Relaxed crystal structures

CdAlSbSe (Pmn21), relaxed in r2SCAN:
{"group": "Pmn2_1", "cell": {"a": 4.34, "b": 8.615, "c": 6.179}, "sites": [["Cd", "2a", 0, 0.1391, 0], ["Al", "2a", 0, 0.6306, 0.9587], ["Sb", "2a", 0, 0.381, 0.7049], ["Se", "2a", 0, 0.8741, 0.7605]]}
